Relaxed surfaces of HfCu2Si2 (I4/mmm)

Miller indices refer to the conventional cell with roughly a = 3.8 Å, c = 9.9 Å. A slab's termination, or an adsorbate's site, needn't be the most stable one. Unless it was free, the lattice is the bulk crystal's, which may come from another functional.

A (103) slab (12 Cu, 6 Hf and 12 Si atoms), relaxed in r2SCAN:
30
Lattice="3.7107 0 0 -1.8553 7.5432 0 0 0 28.7744" pbc="T T F"
Si 0 6.837 7.555
Cu 1.855 1.678 7.737
Si 0 2.842 8.314
Hf 1.855 4.919 8.366
Cu 0 0.365 8.662
Cu 0 6.565 9.977
Si 0 4.181 10.231
Hf 1.855 2.073 10.643
Si 1.855 7.506 10.972
Cu 1.855 5.184 11.28
Cu 0 3.772 12.524
Si 0 1.439 12.714
Hf 0 6.881 13.126
Si 1.855 4.737 13.551
Cu 1.855 2.414 13.755
Cu 0 1.049 15.02
Si 1.855 6.269 15.223
Hf 0 4.126 15.649
Si 1.855 2.024 16.061
Cu 0 7.234 16.251
Cu 1.855 5.823 17.494
Si 1.855 3.5 17.803
Hf 0 1.39 18.131
Si 0 6.825 18.543
Cu 0 4.441 18.797
Cu 1.855 3.098 20.112
Hf 1.855 6.087 20.409
Si 1.855 0.621 20.461
Cu 0 1.785 21.037
Si 0 4.169 21.219

A (112) slab (12 Cu, 6 Hf and 12 Si atoms), relaxed in r2SCAN:
30
Lattice="5.2477 0 0 0 5.7274 0 0 0 27.6982" pbc="T T F"
Si 0 3.465 7.369
Cu 1.346 1.695 7.965
Cu 3.901 1.695 7.965
Hf 2.624 4.454 8.203
Si 0 5.554 8.282
Si 2.624 2.282 9.794
Cu 1.286 0.42 10.286
Cu 3.962 0.42 10.286
Hf 0 3.353 10.39
Si 2.624 4.311 10.896
Si 0 1.11 12.103
Hf 2.624 2.108 12.693
Cu 1.311 5.005 12.704
Cu 3.936 5.005 12.704
Si 0 3.119 13.176
Si 2.624 5.649 14.522
Hf 0 0.933 15.005
Cu 1.313 3.763 14.994
Cu 3.935 3.763 14.994
Si 2.624 1.93 15.595
Si 0 4.457 16.802
Hf 2.624 5.415 17.309
Cu 1.338 2.621 17.412
Cu 3.91 2.621 17.412
Si 0 0.759 17.904
Si 2.624 3.214 19.416
Hf 0 4.314 19.495
Cu 1.277 1.346 19.733
Cu 3.97 1.346 19.733
Si 2.624 5.303 20.329

A (217) slab (40 Cu, 20 Hf and 40 Si atoms), relaxed in r2SCAN:
100
Lattice="8.2974 0 0 1.6595 15.4472 0 0 0 25.9386" pbc="T T F"
Si 7.526 14.081 7.75
Si 6.664 6.379 7.762
Hf 9.892 15.229 7.94
Cu 6.001 4.072 8.015
Si 7.606 2.393 8.073
Si 8.417 10.194 8.114
Cu 6.831 11.819 8.053
Cu 9.208 12.422 8.269
Cu 8.283 4.644 8.37
Si 4.166 15.406 8.649
Si 3.354 7.679 8.727
Hf 5.094 1.111 8.827
Hf 5.913 8.843 8.789
Cu 3.279 13.145 8.805
Cu 2.516 5.432 8.93
Si 4.034 3.716 9.084
Si 4.859 11.468 9.126
Cu 5.744 13.713 9.31
Cu 4.931 5.95 9.382
Hf 1.649 2.445 9.735
Hf 2.472 10.18 9.72
Si 8.357 8.791 9.92
Cu 7.451 6.62 9.978
Si 7.474 1.147 10.092
Cu 8.269 14.348 10.064
Si 0.833 5.11 10.423
Si 1.666 12.822 10.402
Cu 1.739 7.285 10.475
Cu 2.525 14.997 10.543
Hf 6.628 3.746 10.807
Hf 7.472 11.448 10.846
Cu 3.296 0.191 10.969
Si 4.15 2.411 11.043
Cu 4.155 7.917 11.016
Si 4.999 10.13 11.054
Si 5.778 6.351 11.543
Si 6.559 14.044 11.528
Cu 6.655 8.535 11.603
Cu 5.751 0.778 11.652
Hf 3.327 4.995 11.84
Hf 4.14 12.708 11.846
Cu 9.134 9.16 12.121
Cu 8.324 1.434 12.218
Si 0.848 3.637 12.164
Si 1.654 11.355 12.183
Si 2.512 7.603 12.644
Si 3.354 15.316 12.647
Cu 2.508 2.065 12.696
Cu 3.334 9.795 12.676
Hf 8.3 6.236 12.939
Hf 9.124 13.967 13
Cu 4.959 2.691 13.242
Si 5.773 4.887 13.291
Cu 5.793 10.408 13.263
Si 6.615 12.6 13.295
Cu 7.441 3.321 13.72
Si 6.62 1.119 13.775
Si 7.473 8.848 13.756
Cu 8.29 11.043 13.818
Hf 4.988 7.495 14.093
Hf 5.8 15.208 14.098
Cu 1.717 3.978 14.287
Cu 2.472 11.668 14.336
Si 2.568 6.158 14.411
Si 3.349 13.852 14.395
Si 3.318 2.344 14.896
Si 4.128 10.073 14.884
Cu 4.973 12.286 14.923
Cu 4.172 4.565 14.97
Hf 0.839 1.01 15.132
Hf 1.655 8.755 15.093
Cu 6.602 5.206 15.396
Si 7.461 7.381 15.536
Cu 7.388 12.917 15.464
Si 8.294 15.093 15.515
Si 8.291 3.608 15.846
Cu 0.858 5.855 15.874
Si 9.068 11.412 16.019
Cu 1.676 13.582 15.961
Hf 5.818 2.311 16.204
Hf 6.655 10.023 16.218
Cu 3.383 6.49 16.629
Cu 4.196 14.253 16.557
Si 4.268 8.734 16.812
Si 3.433 1.039 16.855
Cu 6.611 14.771 17.009
Hf 2.373 3.644 17.112
Cu 5.848 7.058 17.134
Hf 3.214 11.36 17.149
Si 5.773 12.524 17.212
Si 4.962 4.797 17.289
Cu 7.482 0.111 17.568
Cu 8.216 7.781 17.669
Si 9.008 10.009 17.825
Cu 1.466 0.684 17.924
Si 8.159 2.362 17.866
Cu 2.297 8.384 17.885
Hf 7.533 4.973 17.998
Si 1.601 6.122 18.189
Si 2.463 13.824 18.177

A (116) slab (16 Cu, 8 Hf and 16 Si atoms), relaxed in r2SCAN:
40
Lattice="5.2477 0 0 0 9.3745 0 0 0 25.9246" pbc="T T F"
Si 0 3.411 7.444
Cu 1.205 5.414 8.063
Cu 4.043 5.414 8.063
Si 0 7.42 8.171
Hf 0 0.789 8.308
Si 2.624 1.18 8.73
Cu 1.311 3.103 9.424
Cu 3.937 3.103 9.424
Hf 2.624 7.825 9.463
Si 2.624 4.973 9.77
Si 0 8.349 10.342
Cu 1.338 0.869 10.826
Cu 3.91 0.869 10.826
Hf 0 5.547 10.834
Si 0 2.71 11.295
Si 2.624 6.14 11.749
Hf 2.624 3.334 12.206
Cu 1.312 8.012 12.259
Cu 3.936 8.012 12.259
Si 2.624 0.517 12.708
Si 0 3.933 13.216
Hf 0 1.116 13.719
Cu 1.312 5.812 13.665
Cu 3.936 5.812 13.665
Si 0 7.684 14.176
Si 2.624 1.74 14.629
Cu 1.286 3.581 15.099
Cu 3.962 3.581 15.099
Hf 2.624 8.277 15.09
Si 2.624 5.475 15.583
Si 0 8.851 16.155
Cu 1.313 1.346 16.5
Cu 3.935 1.346 16.5
Hf 0 5.999 16.462
Si 0 3.27 17.195
Hf 2.624 3.661 17.617
Si 2.624 6.404 17.753
Cu 1.419 8.41 17.862
Cu 3.829 8.41 17.862
Si 2.624 1.039 18.481

A (217) slab (20 Cu, 10 Hf and 20 Si atoms), relaxed in r2SCAN with the first 20 atoms held:
50
Lattice="7.768 0 0 -0.8863 8.2499 0 0 0 25.6651" pbc="T T F"
Hf 3.337 6.2 10.782
Cu 7.221 3.279 11.055
Si 4.964 3.871 11.085
Si 0.823 5.095 11.572
Cu 6.334 5.688 11.602
Hf 2.45 2.767 11.875
Cu 5.448 8.096 12.149
Si 4.078 0.438 12.179
Si -0.064 1.662 12.665
Cu 5.448 2.254 12.696
Hf 0.678 7.583 12.969
Cu 4.562 4.663 13.243
Si 2.306 5.255 13.273
Si 5.932 6.479 13.759
Cu 3.676 7.071 13.79
Hf -0.208 4.15 14.063
Cu 3.676 1.229 14.337
Si 1.419 1.821 14.367
Si 5.045 3.046 14.853
Cu 2.789 3.638 14.884
Si 0.744 6.006 7.728
Hf -0.672 8.236 7.916
Cu 3.076 5.57 8.046
Si 4.554 7.338 8.045
Cu 2.213 7.854 8.264
Si -0.219 2.534 8.676
Cu 2.117 1.896 8.815
Hf 6.111 4.939 8.825
Si 3.622 3.642 9.151
Cu 1.295 4.299 9.352
Hf 5.159 1.392 9.732
Cu 0.4 6.712 10.031
Si 5.829 7.325 10.035
Si 2.611 0.313 10.398
Cu 0.349 0.931 10.533
Hf 6.666 0.732 15.104
Cu 1.902 5.979 15.443
Si -0.362 6.635 15.49
Cu 1.861 0.207 15.943
Si 3.233 7.804 16
Hf 4.851 5.543 16.199
Cu 0.93 2.649 16.519
Si 6.372 3.3 16.789
Cu 0.142 4.995 16.981
Hf 3.898 1.984 17.142
Si 2.46 4.4 17.174
Cu 6.883 7.437 17.551
Si 4.599 7.885 17.844
Cu 6.948 1.413 17.904
Si 1.537 0.978 18.149

A (104) slab (20 Cu, 10 Hf and 20 Si atoms), relaxed in r2SCAN:
50
Lattice="3.7107 0 0 0 17.9996 0 0 0 24.6791" pbc="T T F"
Si 0 3.497 7.383
Si 0 17.447 7.562
Cu 0 15.194 7.833
Hf 1.855 1.515 7.916
Cu 0 5.82 7.853
Si 1.855 10.942 8.338
Cu 1.855 4.395 8.63
Si 1.855 6.884 8.568
Cu 1.855 13.349 8.628
Hf 0 8.92 8.892
Cu 0 11.769 9.589
Si 0 0.485 9.652
Cu 0 2.883 9.74
Hf 1.855 16.324 9.676
Si 0 14.08 9.78
Si 1.855 7.916 10.656
Cu 1.855 10.297 10.729
Cu 1.855 1.319 10.841
Hf 0 5.788 10.784
Si 1.855 3.664 10.869
Si 0 15.394 11.645
Cu 0 8.744 11.822
Hf 1.855 13.216 11.783
Si 0 11.078 11.851
Cu 0 17.735 11.854
Si 1.855 4.852 12.828
Cu 1.855 16.194 12.825
Hf 0 2.714 12.896
Cu 1.855 7.185 12.857
Si 1.855 0.536 13.034
Si 0 12.266 13.81
Cu 0 14.611 13.838
Hf 1.855 10.142 13.895
Cu 0 5.633 13.95
Si 0 8.013 14.023
Si 1.855 1.85 14.899
Cu 1.855 13.047 14.939
Si 1.855 15.444 15.027
Hf 0 17.605 15.003
Cu 1.855 4.161 15.09
Hf 1.855 7.01 15.787
Cu 0 11.535 16.049
Cu 0 2.581 16.051
Si 0 9.046 16.111
Si 0 4.987 16.341
Cu 1.855 0.736 16.846
Cu 1.855 10.11 16.826
Hf 0 14.415 16.763
Si 1.855 16.482 17.117
Si 1.855 12.433 17.296

A (302) slab (36 Cu, 18 Hf and 36 Si atoms), relaxed in r2SCAN:
90
Lattice="3.7107 0 0 0 30.771 0 0 0 26.0509" pbc="T T F"
Hf 0 0.309 7.838
Si 1.855 19.442 7.82
Si 0 3.843 7.919
Cu 1.855 2.49 7.978
Cu 0 18.136 8.009
Si 1.855 21.724 8.011
Si 0 6.141 8.192
Cu 0 23.064 8.334
Cu 1.855 7.472 8.54
Si 1.855 29.353 8.713
Hf 1.855 25.517 8.887
Cu 0 28.006 8.864
Hf 0 10.141 9.142
Cu 1.855 12.413 9.118
Si 0 13.757 9.065
Si 0 16.054 9.237
Cu 1.855 17.461 9.46
Si 1.855 0.837 9.642
Cu 0 2.372 9.791
Hf 0 20.344 9.9
Hf 1.855 4.796 10.099
Cu 1.855 22.754 10.174
Cu 0 7.283 10.326
Si 0 24.179 10.337
Si 1.855 8.718 10.498
Si 0 26.46 10.596
Cu 1.855 27.945 10.682
Si 1.855 10.979 10.914
Cu 0 12.418 11.036
Hf 1.855 14.837 11.156
Cu 0 17.399 11.281
Hf 0 30.374 11.261
Si 1.855 18.852 11.405
Cu 1.855 2.072 11.632
Si 0 3.479 11.777
Si 1.855 21.112 11.814
Si 0 5.722 12.025
Cu 0 22.555 12.02
Cu 1.855 7.144 12.215
Hf 1.855 25.074 12.304
Hf 0 9.648 12.579
Cu 0 27.583 12.605
Si 1.855 28.988 12.771
Cu 1.855 12.151 12.916
Si 0 13.583 13.006
Si 0 15.845 13.044
Cu 1.855 17.277 13.135
Si 1.855 0.441 13.28
Cu 0 1.845 13.446
Hf 0 19.781 13.472
Hf 1.855 4.354 13.747
Cu 1.855 22.284 13.836
Cu 0 6.874 14.031
Si 0 23.706 14.026
Si 1.855 8.316 14.236
Si 0 25.95 14.274
Cu 1.855 27.356 14.419
Si 1.855 10.576 14.646
Cu 0 12.03 14.77
Hf 0 29.826 14.79
Hf 1.855 14.592 14.895
Cu 0 17.011 15.015
Si 1.855 18.45 15.137
Cu 1.855 1.483 15.369
Si 0 2.969 15.455
Si 1.855 20.71 15.553
Si 0 5.249 15.714
Cu 0 22.146 15.725
Cu 1.855 6.674 15.877
Hf 1.855 24.632 15.951
Hf 0 9.084 16.151
Cu 0 27.056 16.26
Si 1.855 28.592 16.409
Cu 1.855 11.968 16.591
Si 0 13.375 16.813
Cu 1.855 17.015 16.933
Hf 0 19.288 16.909
Si 0 15.672 16.986
Cu 0 1.422 17.187
Hf 1.855 3.912 17.164
Si 1.855 0.076 17.338
Cu 1.855 21.957 17.511
Cu 0 6.364 17.717
Si 0 23.288 17.859
Si 1.855 7.705 18.04
Cu 0 11.292 18.042
Si 0 25.585 18.132
Cu 1.855 26.939 18.073
Si 1.855 9.987 18.231
Hf 0 29.119 18.213

A (113) slab (40 Cu, 20 Hf and 40 Si atoms), relaxed in r2SCAN:
100
Lattice="10.4954 0 0 2.6239 12.87 0 0 0 25.3793" pbc="T T F"
Si 2.596 4.758 7.693
Si 7.896 4.757 7.69
Hf 10.496 0.24 7.9
Cu 1.274 2.83 7.964
Cu 9.222 2.831 7.961
Si 2.579 0.824 8.107
Si 7.915 0.825 8.109
Cu 3.803 2.867 8.124
Cu 6.691 2.865 8.122
Si 2.627 10.496 8.61
Hf 5.249 5.541 8.685
Hf 10.494 5.505 8.689
Si 7.868 10.397 8.662
Si 7.865 6.642 8.969
Si 2.63 6.65 8.959
Cu 3.928 8.59 9.022
Cu 6.528 8.552 9.003
Cu 9.209 8.559 9.018
Cu 11.819 8.597 9.033
Hf 5.252 11.294 9.648
Hf 10.496 11.294 9.647
Si 5.249 3.097 9.881
Si 10.493 3.098 9.877
Cu 3.911 1.179 10.049
Cu 6.585 1.18 10.054
Si 7.873 12.128 10.137
Cu 1.324 1.219 10.178
Cu 9.17 1.217 10.18
Si 2.624 12.103 10.346
Hf 2.609 4.039 10.643
Hf 7.887 4.051 10.64
Si 5.252 8.771 10.893
Si 10.494 8.785 10.904
Cu 9.165 6.845 11.026
Cu 11.833 6.853 11.021
Cu 6.592 6.842 11.056
Cu 3.896 6.853 11.052
Si 5.242 4.926 11.284
Si 10.499 4.925 11.331
Hf 2.627 9.681 11.677
Hf 7.869 9.684 11.695
Si 2.658 1.517 12.005
Si 7.838 1.517 12.007
Cu 6.582 12.435 12.128
Cu 9.158 12.436 12.127
Cu 3.964 12.46 12.221
Cu 11.783 12.464 12.222
Si 5.265 10.519 12.399
Si 10.48 10.524 12.41
Hf 5.249 2.417 12.665
Hf 10.495 2.429 12.715
Si 2.607 7.197 12.98
Si 7.887 7.192 12.97
Cu 3.908 5.256 13.159
Cu 6.584 5.252 13.158
Cu 1.289 5.281 13.252
Cu 9.209 5.28 13.252
Si 2.59 3.329 13.374
Si 7.905 3.329 13.372
Hf 5.245 8.035 13.702
Hf 10.498 8.032 13.684
Si 7.868 12.791 14.048
Si 2.629 12.79 14.095
Cu 3.976 10.863 14.327
Cu 11.776 10.874 14.324
Cu 6.534 10.863 14.358
Cu 9.202 10.871 14.353
Si 2.62 8.945 14.486
Si 7.873 8.931 14.475
Hf 2.639 0.807 14.736
Hf 7.857 0.795 14.739
Si 5.248 5.613 15.033
Cu 3.923 3.627 15.201
Cu 6.574 3.629 15.199
Si 10.494 5.588 15.242
Cu 1.337 3.667 15.33
Cu 9.158 3.666 15.325
Si 5.25 1.748 15.502
Si 10.494 1.749 15.499
Hf 2.62 6.422 15.731
Hf 7.871 6.422 15.732
Cu 6.548 9.119 16.346
Cu 3.943 9.126 16.357
Cu 9.158 9.157 16.362
Cu 11.839 9.164 16.376
Si 5.242 11.066 16.421
Si 10.502 11.074 16.41
Si 10.499 7.319 16.717
Hf 2.623 12.176 16.695
Hf 7.873 12.211 16.69
Si 5.244 7.22 16.769
Cu 1.444 1.979 17.255
Cu 9.052 1.981 17.257
Si 2.669 4.022 17.273
Si 7.828 4.021 17.271
Cu 3.974 2.016 17.416
Cu 6.522 2.014 17.419
Hf 5.248 4.606 17.479
Si 2.651 0.088 17.686
Si 7.847 0.089 17.689

A (307) slab (22 Cu, 11 Hf and 22 Si atoms), relaxed in r2SCAN:
55
Lattice="3.7107 0 0 -1.8553 20.0485 0 0 0 25.7838" pbc="T T F"
Si 0 4.669 7.541
Cu 0 19.587 8.211
Si 0 17.2 8.35
Hf 1.855 2.811 8.408
Cu 1.855 5.767 8.387
Si 0 0.759 8.626
Cu 1.855 12.055 9.114
Si 1.855 9.646 9.183
Hf 1.855 15.377 9.331
Cu 1.855 18.39 9.297
Si 0 13.306 9.531
Cu 0 4.612 9.913
Cu 0 10.829 10.14
Hf 0 7.756 10.161
Si 0 2.294 10.382
Si 1.855 5.735 10.699
Cu 0 17.216 10.783
Hf 1.855 0.267 11.091
Cu 1.855 3.432 11.279
Si 0 14.869 11.28
Cu 1.855 9.731 11.612
Si 1.855 18.294 11.654
Hf 1.855 12.834 11.928
Si 1.855 7.444 12.211
Cu 1.855 16.003 12.191
Si 0 10.823 12.507
Cu 0 2.148 12.693
Hf 0 5.353 12.892
Cu 0 8.558 13.091
Si 1.855 19.932 13.277
Si 1.855 3.262 13.573
Cu 0 14.752 13.593
Hf 0 17.921 13.856
Si 0 12.461 14.13
Cu 1.855 0.975 14.172
Cu 1.855 7.274 14.504
Si 1.855 15.886 14.504
Hf 1.855 10.439 14.693
Cu 1.855 13.539 15.001
Si 1.855 4.971 15.084
Si 0 8.413 15.402
Hf 0 2.95 15.623
Cu 1.855 19.925 15.644
Cu 0 6.095 15.87
Si 1.855 17.448 16.253
Cu 0 12.364 16.487
Hf 0 15.377 16.452
Si 1.855 1.06 16.601
Cu 0 18.7 16.67
Si 0 9.947 17.158
Cu 1.855 4.939 17.397
Hf 1.855 7.895 17.376
Si 1.855 13.555 17.434
Cu 1.855 11.168 17.573
Si 0 6.037 18.243

A (316) slab (44 Cu, 22 Hf and 44 Si atoms), relaxed in r2SCAN:
110
Lattice="9.3745 0 0 1.1233 15.4954 0 0 0 25.6168" pbc="T T F"
Si 4.063 15.005 7.679
Cu 2.633 1.757 7.784
Si 3.675 7.279 7.807
Cu 3.263 9.53 7.809
Hf 1.315 15.418 7.886
Si 4.54 3.158 8.083
Si 5.135 11.021 8.063
Cu 4.817 0.808 8.404
Cu 5.472 8.691 8.385
Si 0.554 2.443 8.459
Si 1.14 10.195 8.506
Cu 10.241 12.445 8.636
Cu 9.642 4.648 8.701
Hf 7.746 10.594 8.736
Hf 7.133 2.751 8.765
Si 2.143 6.029 8.931
Si 2.797 13.641 9.022
Cu 2.519 3.699 9.298
Cu 8.076 15.429 9.331
Cu 7.439 7.632 9.415
Cu 3.096 11.378 9.372
Si 7.653 5.339 9.499
Hf 4.928 5.592 9.515
Si 8.269 13.141 9.451
Hf 5.53 13.387 9.499
Si 9.369 8.808 9.947
Si 8.83 1.12 10.123
Cu 9.597 6.526 10.302
Cu 4.699 2.644 10.447
Hf 2.752 8.478 10.419
Cu 5.27 10.441 10.425
Cu 10.17 14.262 10.416
Hf 2.209 0.712 10.466
Si 5.575 8.138 10.642
Si 5.072 0.368 10.66
Si 6.595 3.953 11.075
Si 7.192 11.729 11.066
Cu 2.443 5.486 11.259
Cu 3.059 13.234 11.332
Cu 6.913 1.611 11.426
Hf 9.383 3.534 11.426
Cu 7.475 9.381 11.379
Hf 9.949 11.296 11.386
Si 2.78 3.197 11.602
Si 3.362 10.932 11.654
Si 4.33 6.729 11.963
Si 4.929 14.489 12.012
Cu 4.657 4.425 12.314
Hf 7.163 6.386 12.348
Cu 9.647 8.326 12.267
Cu 5.249 12.186 12.304
Cu 9.141 0.59 12.376
Hf 7.742 14.138 12.351
Si 0.567 6.019 12.563
Si 1.187 13.787 12.63
Si 2.14 9.546 12.986
Si 1.636 1.819 13.054
Cu 2.437 7.248 13.241
Hf 4.415 1.452 13.269
Cu 6.921 3.413 13.303
Hf 4.959 9.195 13.266
Cu 7.452 11.147 13.312
Cu 3.054 15.007 13.35
Si 7.772 8.845 13.604
Si 7.248 1.108 13.654
Si 8.797 4.641 14.015
Si 9.339 12.401 13.963
Hf 2.195 4.304 14.191
Cu 4.665 6.227 14.191
Hf 2.752 12.038 14.231
Cu 5.226 13.952 14.238
Cu 9.642 10.099 14.284
Cu 9.134 2.352 14.358
Si 4.983 3.884 14.542
Si 5.509 11.604 14.551
Si 6.506 7.47 14.957
Si 7.126 15.195 14.975
Cu 6.878 5.194 15.17
Hf 9.369 7.126 15.151
Cu 2.531 9.071 15.2
Cu 7.431 12.892 15.192
Hf 9.949 14.856 15.198
Cu 1.98 1.312 15.315
Si 2.747 6.718 15.494
Si 3.332 14.525 15.669
Hf 6.649 2.246 16.102
Si 3.924 2.499 16.118
Hf 7.171 9.947 16.117
Cu 4.139 0.206 16.201
Si 4.432 10.192 16.166
Cu 9.605 11.955 16.245
Cu 9.059 4.139 16.319
Cu 4.625 7.904 16.286
Si 9.904 9.692 16.595
Si 9.435 1.809 16.686
Cu 1.936 3.19 16.916
Hf 4.445 5.087 16.852
Hf 4.955 12.739 16.88
Cu 2.46 10.888 16.981
Si 2.186 13.138 17.111
Si 1.649 5.395 17.158
Cu 6.761 7.03 17.212
Cu 7.229 14.642 17.231
Si 7.038 4.68 17.534
Si 7.565 12.313 17.554
Hf 2.011 7.916 17.731
Si 7.903 0.559 17.81
Cu 8.945 6.081 17.833
Cu 9.438 13.803 17.808
Si 8.637 8.329 17.938
